Relaxed structures: amorphous Y81Al19 oxide

A learned potential made each cell by melting and quenching, and DFT then relaxed it at 0 K.

A cell of the glass, with its volume free (Al8O60Y32), relaxed in r2SCAN+rVV10:
100
Lattice="11.1329 0 0 0 11.1329 0 0 0 11.1329" pbc="T T T"
Y 3.552 0.726 0.033
O 9.902 6.332 0.131
Y 9.052 8.665 0.146
Y 2.492 8.753 0.086
Y 1.687 4.349 0.433
O 6.956 7.954 0.49
Y 7.4 1.017 0.582
O 5.358 1.842 0.623
Y 8.941 4.42 0.808
O 9.303 10.832 0.847
Y 0.016 1.159 0.928
O 6.787 5.024 0.896
O 4.495 9.919 0.864
O 1.74 10.79 0.892
Al 0.213 6.894 0.965
O 0.067 8.614 1.04
O 2.247 2.201 1.162
O 10.839 3.377 1.509
Y 5.536 3.618 1.942
O 4.834 6.892 1.91
O 3.318 4.351 2.159
O 0.831 5.831 2.213
O 2.582 8.332 2.268
O 6.944 10.738 2.282
Y 7.055 6.724 2.424
O 7.428 2.527 2.517
O 8.89 8.124 2.615
Y 1.113 9.835 2.724
Al 2.852 2.735 2.751
O 8.911 5.28 2.895
Y 4.706 8.978 2.965
Y 9.043 10.265 3.011
O 10.899 0.464 3.062
Y 2.906 6.313 3.152
O 4.411 2.213 3.464
Y 11.022 4.206 3.507
Y 6.389 0.993 3.799
O 5.988 4.853 3.899
O 1.613 2.925 3.952
O 6.392 7.923 4.21
O 2.353 10.84 4.314
Y 9.921 7.182 4.412
O 11.029 9.053 4.489
Y 7.97 4.139 4.63
O 3.688 7.871 4.563
O 5.141 10.447 4.699
O 8.067 10.997 4.822
O 1.23 6.485 4.924
Y 0.714 1.224 5.028
O 10.032 2.583 5.12
O 9.916 5.158 5.272
Y 4.815 3.358 5.42
O 3.512 5.067 5.391
Al 3.682 11.036 5.477
Y 5.235 6.598 5.622
O 6.969 2.4 5.653
Y 1.775 8.617 5.656
Y 6.85 9.417 5.837
O 8.696 8.023 6.086
O 4.103 1.418 6.201
Al 2.261 5.939 6.264
Y 8.808 1.201 6.411
O 6.969 5.161 6.451
O 10.849 0.08 6.711
O 2.808 10.202 6.778
Y 10.733 3.984 6.948
O 3.239 7.196 7.01
O 1.306 2.35 7.095
O 5.989 7.957 7.22
Y 9.961 9.294 7.313
O 0.606 8.131 7.517
O 1.378 5.197 7.556
O 8.063 10.539 7.59
O 4.826 3.346 7.664
O 5.301 10.719 7.752
Al 4.788 1.45 7.89
Y 7.844 6.773 7.931
O 9.266 2.659 8.032
O 9.54 5.421 8.144
Y 4.052 8.884 8.14
Y 7.026 3.691 8.165
Y 1.499 0.386 8.266
Y 2.724 3.627 8.48
O 6.469 1.582 8.713
Al 6.776 10.987 8.664
O 3.375 1.527 9.032
Y 0.009 6.54 9.021
O 9.353 8.153 9.123
O 6.665 5.484 9.264
Al 10.219 2.519 9.545
O 2.698 10.072 9.533
O 0.392 3.786 9.722
O 0.042 1.055 9.784
O 4.621 8.063 10.129
O 3.488 4.607 10.302
O 6.784 10.324 10.274
O 8.917 2.523 10.767
Y 5.198 6.011 10.758
O 1.458 6.679 10.824
Al 5.756 9.104 11.067

A cell of the glass, with its volume free (Al7O60Y33), relaxed in r2SCAN+rVV10:
100
Lattice="11.1902 0 0 0 11.1902 0 0 0 11.1902" pbc="T T T"
Y 1.718 6.183 0.039
O 3.19 8.461 0.082
O 9.417 6.295 0.207
O 5.832 6.622 0.365
O 1.407 10.476 0.359
O 9.12 10.619 0.366
Y 10.085 4.134 0.482
Y 5.531 4.489 0.514
O 10.832 1.805 1.031
Y 9.1 8.292 0.989
O 7.866 4.15 1.327
O 0.176 7.835 1.397
Y 1.971 1.157 1.614
O 0.674 4.894 1.717
O 4.342 3.372 1.859
O 2.903 6.521 2.049
Y 5.847 10.58 2.049
Y 1.92 8.883 2.051
Y 9.359 0.513 2.322
Y 4.932 7.268 2.288
O 6.87 8.652 2.264
O 4.164 0.727 2.549
O 7.223 0.932 2.711
Al 7.726 5.095 2.788
Y 2.72 4.402 2.917
O 6.021 5.573 2.906
O 8.797 6.539 3.002
Y 11.141 6.401 3.089
O 9.544 9.658 3.158
O 1.469 10.743 3.233
O 4.326 9.284 3.336
Y 5.541 2.392 3.375
O 1.736 2.468 3.419
O 1.162 8.057 4.046
O 10.364 1.324 4.12
Y 8.051 8.354 4.133
O 7.443 3.915 4.178
Y 3.31 11.13 4.378
O 4.207 3.825 4.533
O 10.223 4.831 4.582
O 1.69 5.397 4.621
Al 0.752 1.842 4.722
O 4.423 7.045 4.82
Al 4.88 8.716 4.944
Y 11.103 9.746 4.872
Y 9.066 2.822 5.16
Y 5.76 5.23 5.17
O 4.986 1.178 5.277
O 6.442 9.366 5.413
Al 0.485 4.671 5.591
O 1.952 0.987 5.7
O 7.226 6.786 5.703
O 9.703 8.178 5.66
Y 2.254 7.194 5.8
O 0.263 3.005 6.023
O 3.8 9.595 6.036
Y 9.192 6.027 6.172
Y 3.675 2.763 6.41
O 7.978 1.361 6.466
O 10.598 11.175 6.597
Y 6.166 0.065 6.747
O 1.193 8.972 6.687
O 0.199 5.797 6.941
O 5.566 3.956 7.022
O 8.882 3.977 7.008
Al 9.128 0.345 7.4
Y 7.21 8.181 7.474
Y 1.385 0.127 7.668
O 2.752 4.224 7.694
O 3.556 7.307 7.668
Al 3.767 9.024 7.727
O 8.083 10.16 7.733
O 3.31 1.43 8.134
Y 10.955 8.102 8.12
O 8.963 6.954 8.179
Y 10.745 3.794 8.34
O 5.394 9.566 8.272
Y 7.383 2.955 8.4
Y 4.52 5.366 8.507
O 6.083 6.89 8.744
O 6.209 1.051 8.809
O 0.6 1.864 8.923
O 2.871 9.957 8.94
O 9.072 1.078 9.021
O 0.232 10.014 9.204
Y 2.366 3.135 9.6
O 9.046 3.972 9.69
O 6.268 4.294 9.696
O 1.117 7.649 9.727
Y 4.291 0.396 9.756
Y 7.88 6.032 9.938
Y 7.62 10.677 9.912
O 0.624 4.453 10.148
Al 1.753 9.259 10.217
Y 5.343 8.29 10.326
O 7.682 8.49 10.288
Y 10.78 0.521 10.433
O 3.524 4.937 10.467
O 3.086 1.66 10.996
O 5.701 10.44 11.095

A cell of the glass, with its volume free (Al8O60Y32), relaxed in r2SCAN+rVV10:
100
Lattice="11.1138 0 0 0 11.1138 0 0 0 11.1138" pbc="T T T"
O 5.982 4.235 0.048
Y 7.297 9.82 0.032
Y 9.795 1.833 0.12
O 3.335 5.813 0.118
Y 2.031 1.974 0.231
Y 1.884 7.61 0.221
Al 9.663 7.94 0.232
O 0.397 0.449 0.307
O 9.882 6.223 0.318
O 0.074 8.815 0.289
O 4.05 8.374 0.621
O 8.471 0.331 0.847
O 3.929 2.893 0.766
O 0.133 3.499 0.842
Y 7.861 5.233 0.813
O 3.305 0.046 1.199
Al 5.038 0.28 1.535
O 8.824 8.763 1.524
Al 5.499 3.33 1.603
O 6.193 10.128 1.971
Y 10.51 10.282 1.974
O 7.298 3.374 2.145
O 1.166 6.598 2.23
O 6.476 6.671 2.335
Y 3.202 5.507 2.357
O 5.401 1.653 2.558
Y 10.99 4.781 2.622
Y 7.727 1.245 2.747
O 9.971 1.2 2.8
Y 5.08 8.363 2.763
O 1.349 9.652 2.769
Al 2.631 10.804 2.82
O 8.915 5.509 2.918
O 4.902 4.263 2.984
O 1.968 4.081 3.387
Y 8.482 7.669 3.363
O 2.07 1.206 3.472
O 4.042 10.188 3.641
Y 6.814 4.966 3.888
O 3.367 7.155 3.898
Y 3.757 2.619 4.091
Y 1.17 7.965 4.148
O 10.086 9.072 4.152
O 6.803 8.738 4.385
Y 0.119 1.628 4.496
O 7.502 0.468 4.705
O 10.624 3.708 4.682
Y 5.551 10.678 5.177
O 0.225 6.329 5.381
O 8.218 6.716 5.367
O 7.338 3.648 5.563
O 3.794 4.313 5.584
Y 1.58 4.465 5.567
O 5.758 6.134 5.57
O 4.593 1.464 5.744
Al 6.684 7.629 5.809
Y 9.072 9.785 6.033
O 9.911 0.751 6.141
Y 9.346 4.993 6.069
O 1.523 2.37 6.229
Y 3.784 6.861 6.174
O 2.085 8.526 6.361
O 5.145 8.611 6.355
Y 7.803 1.676 6.565
Y 5.614 4.373 7.055
O 2.163 5.71 7.244
O 7.41 8.458 7.231
O 6.747 10.909 7.175
Y 3.211 1.498 7.466
O 9.351 3.219 7.552
Y 0.615 7.191 7.603
O 10.29 8.882 7.604
Al 2.381 9.717 7.636
O 1.343 0.028 7.8
Y 11.076 1.847 7.819
Al 5.857 9.487 7.78
O 4.029 10.39 7.821
O 7.477 5.272 8.037
O 10.082 5.843 8.091
O 6.789 2.678 8.382
O 4.121 3.31 8.352
O 4.604 6.131 8.394
Y 8.406 7.226 8.635
Al 8.116 3.785 8.709
Y 2.851 4.929 9.155
O 9.862 0.853 9.28
O 1.163 3.204 9.34
O 2.059 9.011 9.275
O 5.735 9.029 9.494
Y 10.969 10.103 9.503
O 3.3 1.166 9.726
O 1.158 6.369 9.693
Y 5.236 2.392 9.996
Y 10.831 4.794 10.041
O 9.046 8.908 9.988
Y 3.891 10.205 10.188
O 8.819 3.763 10.315
Y 5.222 6.826 10.395
O 7.349 6.956 10.622
O 5.667 0.404 10.962

A cell of the glass, with its volume free (Al7O60Y33), relaxed in r2SCAN+rVV10:
100
Lattice="11.2029 0 0 0 11.2029 0 0 0 11.2029" pbc="T T T"
Y 5.202 0.066 0.126
Y 4.038 5.465 0.079
O 8.768 7.976 0.152
O 2.836 11.107 0.254
O 7.022 3.861 0.361
Y 8.673 10.311 0.435
O 10.504 0.688 0.485
Y 7.901 5.883 0.638
O 9.708 4.567 0.753
Al 2.588 9.384 0.764
Y 11.085 7.823 0.865
Y 5.552 8.154 1.225
Y 2.659 1.887 1.559
O 3.139 4.057 1.588
O 0.649 5.768 1.777
O 4.841 1.388 1.878
O 8.674 2.083 1.908
O 6.953 9.907 1.931
Al 10.308 1.528 2.026
O 4.125 9.63 2.011
Y 6.652 2.697 2.232
Al 10.598 4.622 2.226
O 1.565 8.883 2.162
O 9.92 9.266 2.222
O 0.194 2.965 2.259
O 7.046 6.997 2.37
O 4.099 6.773 2.511
O 1.786 0.504 3.066
Y 2.448 5.339 3.227
Y 5.511 10.882 3.414
Y 8.225 8.549 3.505
O 10.274 0.842 3.657
Y 0.147 10.084 3.668
O 9.918 4.798 3.805
Y 3.24 8.46 3.814
O 6.717 4.124 3.876
Y 5.715 6.043 3.914
O 6.539 1.423 4.119
O 1.598 7.232 4.33
Al 2.565 0.453 4.608
Y 10.886 2.902 4.565
O 4.045 4.774 4.79
O 6.91 9.799 4.757
O 1.338 4.377 4.938
O 3.844 10.464 4.879
Y 8.362 0.496 5.007
O 3.177 2.031 5.007
O 7.605 6.886 4.953
O 9.685 9.626 5.1
O 4.73 7.48 5.342
Y 8.294 4.823 5.39
Y 5.367 2.891 5.536
O 9.022 2.642 5.58
O 1.297 10.948 5.643
Al 2.324 3.293 5.922
Y 0.546 6.377 5.956
Y 6.54 8.259 6.394
O 0.794 2.361 6.497
O 6.333 4.635 6.736
O 10.055 4.96 6.783
O 5.616 1.298 6.92
Y 4.15 5.83 6.886
O 8.654 0.41 7.087
Al 1.084 0.703 7.084
O 3.461 3.64 7.18
O 2.142 6.307 7.282
Y 4.203 10.836 7.355
Y 9.757 9.653 7.478
O 8.399 7.841 7.62
O 11.164 7.866 7.633
Y 9.795 2.427 7.695
O 6.054 9.784 7.852
O 11.026 0.32 8.222
O 2.425 0.749 8.162
O 5.337 7.156 8.402
Y 9.844 6.229 8.531
O 3.257 9.096 8.455
Y 7.031 0.501 8.62
O 7.901 2.644 8.816
Y 6.595 4.427 8.969
Y 3.455 2.527 9.096
Y 1.695 7.528 9.118
O 4.845 0.842 9.405
Al 4.522 8.425 9.44
O 8.606 10.005 9.435
O 10.474 3.443 9.511
Y 7.385 8.083 9.525
O 8.068 5.843 9.593
O 4.743 4.03 9.843
O 2.371 5.507 9.994
Y 1.018 0.249 10.183
O 11.161 6.54 10.224
O 5.729 9.29 10.468
O 1.86 2.351 10.695
Y 0.706 4.447 10.833
O 1.038 9.232 10.764
Y 8.757 2.685 10.908
O 7.321 0.78 10.958
O 5.954 6.559 11.027
O 3.493 8.023 10.966

A cell of the glass, with its volume free (Al8O60Y32), relaxed in r2SCAN+rVV10:
100
Lattice="11.1054 0 0 0 11.1054 0 0 0 11.1054" pbc="T T T"
O 0.63 8.089 0.296
O 5.944 4.837 0.364
O 8.772 7.874 0.386
O 6.319 10.237 0.835
O 7.258 2.138 0.886
O 2.1 4.617 0.94
O 10.498 3.397 0.992
Y 4.397 8.807 1.263
Y 0.99 10.042 1.265
Y 8.61 10.258 1.277
O 10.54 0.705 1.362
O 3.394 10.994 1.357
Y 1.792 6.793 1.464
Y 5.32 1.255 1.603
Y 1.151 2.235 1.689
O 6.169 7.313 1.774
O 4.156 3.147 1.869
Y 8.719 2.861 2.307
Y 5.87 4.905 2.525
O 8.16 5.166 2.488
Y 9.191 7.153 2.5
O 3.645 5.974 2.603
O 2.28 8.679 2.551
O 10.37 9.32 2.593
Al 3.054 4.271 2.7
O 0.127 6.476 2.784
O 8.447 0.55 3.105
O 1.398 0.541 3.153
O 1.552 3.573 3.404
Al 6.262 7.815 3.491
O 5.316 0.606 3.661
O 6.695 3.224 3.691
O 4.797 8.728 3.692
O 7.759 8.69 3.767
Y 3.267 10.474 3.784
Y 10.47 0.181 3.958
Y 0.731 8.279 4.225
O 9.639 3.332 4.36
O 3.875 4.233 4.357
Y 0.049 4.951 4.367
O 6.117 6.277 4.412
Y 7.092 10.953 4.633
O 9.472 6.448 4.783
Y 7.935 4.656 4.95
Y 3.816 6.447 4.881
Y 5.007 2.517 5.051
O 1.566 6.485 5.273
O 10.419 9.551 5.333
O 3.406 0.781 5.408
Y 1.922 2.42 5.378
O 2.077 9.474 5.367
O 0.293 1.117 5.73
Y 8.817 8.147 5.997
O 8.251 1.288 6.089
O 0.63 4.031 6.354
O 7.424 9.799 6.441
O 6.412 3.559 6.489
O 5.633 0.871 6.686
Y 10.06 2.506 6.822
O 3.413 2.931 6.834
Al 4.08 11.053 6.839
O 8.849 4.625 6.984
O 3.928 5.808 7.04
Al 6.951 1.971 7.084
O 4.629 9.314 7.136
Y 0.771 10.194 7.109
O 7.02 7.373 7.156
Y 1.136 6.049 7.441
Al 6.298 8.944 7.488
Y 6.205 5.51 7.78
O 9.808 8.948 7.831
Al 3.558 4.239 7.886
O 2.757 11.075 7.98
O 10.486 0.675 8.09
O 1.454 8.074 8.19
Y 8.554 10.784 8.163
O 7.653 1.813 8.66
Al 9.282 4.795 8.655
Y 3.537 8.155 8.924
O 4.885 4.008 9.032
O 2.299 4.897 8.998
O 6.708 9.735 9.026
O 10.168 3.303 9.078
O 10.545 5.988 9.087
O 5.367 6.827 9.402
O 7.74 5.048 9.46
Y 10.389 8.291 9.832
Y 2.931 0.551 10.048
Y 10.584 1.167 10.205
Y 6.611 3.008 10.155
O 4.233 9.711 10.227
O 5.204 1.132 10.318
Al 5.793 10.547 10.265
O 9.226 10.471 10.314
O 1.019 10.622 10.264
Y 0.561 4.258 10.408
O 1.517 2.223 10.585
Y 3.947 5.162 10.735
Y 7.006 6.686 10.874
O 3.388 7.264 11.077

A cell of the glass, with its volume free (Al8O60Y32), relaxed in r2SCAN+rVV10:
100
Lattice="11.186 0 0 0 11.186 0 0 0 11.186" pbc="T T T"
O 10.889 0.316 0.124
Y 8.457 4.853 0.07
O 10.186 6.111 0.235
Y 2.559 7.129 0.316
O 3.492 9.118 0.374
O 0.685 8.453 0.699
Y 7.406 8.548 0.787
O 6.842 6.329 0.853
O 2.676 0.298 1.06
Y 8.741 1.468 1.09
O 1.353 5.38 1.22
Y 1.001 1.627 1.475
Y 10.239 9.78 1.474
O 4.366 3.562 1.611
O 7.527 3.135 1.702
O 4.052 6.269 1.76
O 5.493 0.46 1.916
O 8.296 10.697 1.934
Y 10.851 6.71 2.232
O 9.059 8.125 2.192
O 5.928 8.768 2.39
Y 3.999 10.016 2.505
Y 2.767 4.646 2.627
O 10.122 2.128 2.735
Y 5.644 2.42 2.831
Y 5.97 6.633 2.952
O 0.4 10.814 3.006
O 1.804 2.735 3.209
O 9.417 5.626 3.386
Y 8.656 3.726 3.632
O 2.478 8.803 3.706
O 6.468 4.466 3.839
Y 7.343 10 3.777
O 3.633 0.749 3.924
O 1.728 6.008 4.042
Al 0.916 9.54 4.152
O 10.883 8.283 4.371
Y 10.763 1.146 4.579
Al 2.65 2.067 4.571
Al 2.82 7.332 4.605
O 6.457 1.062 4.686
O 4.479 6.737 4.695
O 7.219 7.918 4.765
O 5.204 9.82 4.782
Al 4.903 0.298 5.075
Y 9.173 7.027 5.206
O 9.109 10.854 5.177
O 3.946 3.079 5.287
O 9.334 2.691 5.448
Al 1.144 5.861 5.733
O 0.999 10.473 5.656
O 1.341 2.08 5.799
Y 5.638 4.724 5.822
O 10.678 5.56 5.923
O 2.023 7.327 6.205
Y 5.539 8.184 6.256
O 7.77 5.433 6.44
Y 7.97 1.176 6.46
O 4.06 0.593 6.564
O 2.036 4.775 6.793
Y 10.449 9.709 6.817
Al 4.247 2.276 6.925
O 5.762 3.044 7.225
Al 1.503 3.161 7.186
Y 9.557 4.287 7.248
O 5.189 6.167 7.351
O 9.427 7.947 7.432
Y 2.528 10.327 7.384
O 3.798 8.63 7.583
O 9.461 0.056 7.925
O 6.582 0.453 7.964
O 2.907 2.513 8.062
O 8.576 2.617 8.123
Y 3.045 6.351 8.158
O 0.16 3.275 8.298
O 6.597 8.443 8.284
Y 7.222 6.317 8.385
O 0.733 9.689 8.61
Y 6.688 2.402 9.143
O 9.245 5.615 9.086
Y 7.797 10.254 9.12
Y 10.154 1.611 9.39
O 3.339 10.768 9.411
O 1.269 6.647 9.569
Y 10.429 7.554 9.56
Y 4.729 8.91 9.551
Al 3.049 2.913 9.799
O 6.738 4.59 9.835
O 3.022 4.65 9.902
O 4.281 6.881 10.044
O 4.683 2.401 10.204
O 8.098 1.059 10.273
Y 0.547 4.592 10.444
O 9.071 8.991 10.546
O 1.602 2.524 10.717
O 6.201 10.016 10.675
Y 1.624 10.212 10.695
O 9.959 3.177 11.034
Y 4.624 0.442 11.14
Y 4.993 5.004 11.153
